Relaxed structures from a DFT study of the step PH3(g) → PH2* + H* (at two neighbouring top atoms (bare Si and bare Si)) on otherwise H-covered Si(111)

They can include metastable forms, forms that only their symmetry keeps from distorting, and reference structures, such as a clean host or a free molecule. Many lattices were held, and may come from another functional. Learned potentials proposed many of the starting structures, and made any amorphous part.

A slab (19 H, 1 P and 72 Si atoms), relaxed in r2SCAN+rVV10 with the first 27 atoms held:
92
Lattice="11.5311 0 0 -5.7655 9.9862 0 0 0 24" pbc="T T F"
H 0 0 4.75
H 3.844 0 4.75
H 7.687 0 4.75
H -1.922 3.329 4.75
H 1.922 3.329 4.75
H 5.765 3.329 4.75
H -3.844 6.657 4.75
H 0 6.657 4.75
H 3.844 6.657 4.75
Si 0 0 6.24
Si 3.844 0 6.24
Si 7.687 0 6.24
Si -1.922 3.329 6.24
Si 1.922 3.329 6.24
Si 5.765 3.329 6.24
Si -3.844 6.657 6.24
Si 0 6.657 6.24
Si 3.844 6.657 6.24
Si 0 2.219 7.025
Si 3.844 2.219 7.025
Si 7.687 2.219 7.025
Si -1.922 5.548 7.025
Si 1.922 5.548 7.025
Si 5.766 5.548 7.025
Si -3.844 8.877 7.025
Si 0 8.877 7.025
Si 3.844 8.877 7.025
Si 0 2.219 9.374
Si 3.844 2.219 9.373
Si 7.687 2.219 9.373
Si -1.922 5.548 9.374
Si 1.922 5.548 9.374
Si 5.766 5.548 9.373
Si -3.843 8.877 9.372
Si 0 8.876 9.373
Si 3.844 8.877 9.373
Si 1.923 1.109 10.157
Si 5.766 1.109 10.159
Si 9.609 1.109 10.159
Si 0 4.437 10.158
Si 3.844 4.438 10.158
Si 7.688 4.438 10.159
Si -1.921 7.767 10.157
Si 1.923 7.767 10.158
Si 5.767 7.767 10.156
Si 1.923 1.108 12.508
Si 5.766 1.109 12.51
Si 9.609 1.109 12.511
Si 0 4.437 12.51
Si 3.845 4.438 12.509
Si 7.688 4.437 12.51
Si -1.921 7.766 12.509
Si 1.923 7.766 12.51
Si 5.768 7.767 12.506
Si -1.921 3.328 13.298
Si 1.923 3.328 13.292
Si 5.766 3.328 13.295
Si -3.842 6.656 13.292
Si 0.002 6.656 13.293
Si 3.847 6.657 13.292
Si -5.764 9.985 13.292
Si -1.921 9.985 13.295
Si 1.923 9.984 13.296
Si -1.921 3.326 15.649
Si 1.919 3.328 15.642
Si 5.766 3.327 15.647
Si -3.842 6.655 15.642
Si 0.001 6.651 15.643
Si 3.842 6.654 15.643
Si -5.764 9.984 15.641
Si -1.922 9.984 15.646
Si 1.923 9.983 15.647
Si 0.001 2.215 16.409
Si 3.842 2.218 16.405
Si 7.687 2.216 16.408
Si -1.922 5.545 16.41
Si 1.923 5.545 16.415
Si 5.767 5.547 16.405
Si -3.843 8.873 16.405
Si 0.001 8.871 16.406
Si 3.846 8.873 16.405
H 0.002 2.205 17.904
H 3.842 2.216 17.901
H 7.686 2.215 17.903
H 5.776 5.549 17.901
H -1.93 5.55 17.904
H -3.844 8.873 17.9
H -0.001 8.873 17.902
H 3.853 8.88 17.901
P 1.782 5.457 18.681
H 3.138 5.064 18.861
H 2.07 6.838 18.864

A slab (19 H, 1 P and 72 Si atoms), relaxed in rev-vdW-DF2 with the first 27 atoms held:
92
Lattice="11.5311 0 0 -5.7655 9.9862 0 0 0 24" pbc="T T F"
H 0 0 4.75
H 3.844 0 4.75
H 7.687 0 4.75
H -1.922 3.329 4.75
H 1.922 3.329 4.75
H 5.765 3.329 4.75
H -3.844 6.657 4.75
H 0 6.657 4.75
H 3.844 6.657 4.75
Si 0 0 6.24
Si 3.844 0 6.24
Si 7.687 0 6.24
Si -1.922 3.329 6.24
Si 1.922 3.329 6.24
Si 5.765 3.329 6.24
Si -3.844 6.657 6.24
Si 0 6.657 6.24
Si 3.844 6.657 6.24
Si 0 2.219 7.025
Si 3.844 2.219 7.025
Si 7.687 2.219 7.025
Si -1.922 5.548 7.025
Si 1.922 5.548 7.025
Si 5.766 5.548 7.025
Si -3.844 8.877 7.025
Si 0 8.877 7.025
Si 3.844 8.877 7.025
Si 0 2.218 9.382
Si 3.844 2.219 9.382
Si 7.688 2.219 9.382
Si -1.922 5.547 9.383
Si 1.922 5.548 9.383
Si 5.766 5.547 9.382
Si -3.843 8.877 9.381
Si 0 8.876 9.382
Si 3.844 8.877 9.382
Si 1.923 1.109 10.176
Si 5.767 1.109 10.178
Si 9.61 1.109 10.178
Si 0 4.437 10.177
Si 3.844 4.438 10.177
Si 7.688 4.437 10.178
Si -1.921 7.767 10.176
Si 1.923 7.767 10.177
Si 5.767 7.767 10.174
Si 1.924 1.108 12.536
Si 5.767 1.108 12.539
Si 9.611 1.108 12.539
Si 0 4.436 12.537
Si 3.846 4.438 12.537
Si 7.689 4.436 12.539
Si -1.921 7.766 12.536
Si 1.925 7.766 12.537
Si 5.769 7.766 12.533
Si -1.92 3.326 13.336
Si 1.924 3.327 13.329
Si 5.767 3.327 13.334
Si -3.842 6.656 13.33
Si 0.002 6.656 13.328
Si 3.849 6.657 13.329
Si -5.762 9.984 13.33
Si -1.92 9.985 13.333
Si 1.924 9.984 13.334
Si -1.921 3.326 15.696
Si 1.919 3.328 15.688
Si 5.766 3.327 15.694
Si -3.842 6.655 15.689
Si 0.001 6.651 15.686
Si 3.843 6.654 15.688
Si -5.763 9.983 15.689
Si -1.921 9.983 15.692
Si 1.923 9.983 15.694
Si 0.001 2.214 16.466
Si 3.842 2.218 16.462
Si 7.688 2.216 16.465
Si -1.922 5.545 16.465
Si 1.923 5.546 16.467
Si 5.767 5.547 16.462
Si -3.842 8.873 16.462
Si 0.002 8.87 16.461
Si 3.847 8.873 16.462
H 0.003 2.205 17.974
H 3.842 2.216 17.971
H 7.687 2.215 17.974
H 5.775 5.549 17.971
H -1.927 5.55 17.973
H -3.844 8.873 17.971
H 0 8.87 17.97
H 3.853 8.879 17.971
P 1.77 5.463 18.75
H 3.134 5.054 18.929
H 2.083 6.854 18.922

A slab (19 H, 1 P and 72 Si atoms), relaxed in PBEsol with the first 27 atoms held:
92
Lattice="11.5311 0 0 -5.7655 9.9862 0 0 0 24" pbc="T T F"
H 0 0 4.75
H 3.844 0 4.75
H 7.687 0 4.75
H -1.922 3.329 4.75
H 1.922 3.329 4.75
H 5.765 3.329 4.75
H -3.844 6.657 4.75
H 0 6.657 4.75
H 3.844 6.657 4.75
Si 0 0 6.24
Si 3.844 0 6.24
Si 7.687 0 6.24
Si -1.922 3.329 6.24
Si 1.922 3.329 6.24
Si 5.765 3.329 6.24
Si -3.844 6.657 6.24
Si 0 6.657 6.24
Si 3.844 6.657 6.24
Si 0 2.219 7.025
Si 3.844 2.219 7.025
Si 7.687 2.219 7.025
Si -1.922 5.548 7.025
Si 1.922 5.548 7.025
Si 5.766 5.548 7.025
Si -3.844 8.877 7.025
Si 0 8.877 7.025
Si 3.844 8.877 7.025
Si 0 2.218 9.373
Si 3.844 2.219 9.373
Si 7.687 2.219 9.373
Si -1.922 5.548 9.373
Si 1.921 5.548 9.373
Si 5.766 5.548 9.373
Si -3.843 8.877 9.372
Si 0 8.876 9.373
Si 3.844 8.877 9.373
Si 1.923 1.109 10.158
Si 5.766 1.109 10.158
Si 9.61 1.109 10.159
Si 0 4.437 10.158
Si 3.844 4.438 10.158
Si 7.688 4.438 10.158
Si -1.921 7.766 10.158
Si 1.923 7.766 10.158
Si 5.767 7.767 10.156
Si 1.923 1.108 12.51
Si 5.766 1.108 12.511
Si 9.609 1.109 12.512
Si 0 4.437 12.511
Si 3.845 4.438 12.51
Si 7.688 4.436 12.511
Si -1.921 7.766 12.511
Si 1.923 7.766 12.511
Si 5.768 7.766 12.508
Si -1.921 3.327 13.299
Si 1.924 3.328 13.294
Si 5.766 3.327 13.296
Si -3.842 6.655 13.296
Si 0.002 6.655 13.295
Si 3.847 6.657 13.293
Si -5.764 9.984 13.295
Si -1.92 9.984 13.297
Si 1.923 9.984 13.297
Si 1.919 3.329 15.645
Si 5.766 3.326 15.647
Si 0.002 6.649 15.646
Si -3.843 6.654 15.646
Si 3.841 6.653 15.644
Si -5.765 9.983 15.644
Si -1.921 9.983 15.648
Si 1.922 9.982 15.648
Si 9.61 3.326 15.65
Si 0.001 2.215 16.411
Si 3.843 2.217 16.406
Si 7.688 2.215 16.409
Si -1.922 5.544 16.413
Si 1.925 5.545 16.423
Si 5.765 5.545 16.407
Si -3.844 8.873 16.407
Si 0.002 8.87 16.408
Si 3.845 8.872 16.407
H 0.002 2.208 17.919
H 3.844 2.217 17.916
H 7.686 2.215 17.917
H -1.926 5.547 17.921
H 5.77 5.545 17.917
H -3.844 8.873 17.916
H 0.001 8.872 17.917
H 3.849 8.877 17.916
P 1.782 5.456 18.692
H 3.156 5.066 18.85
H 2.089 6.85 18.854
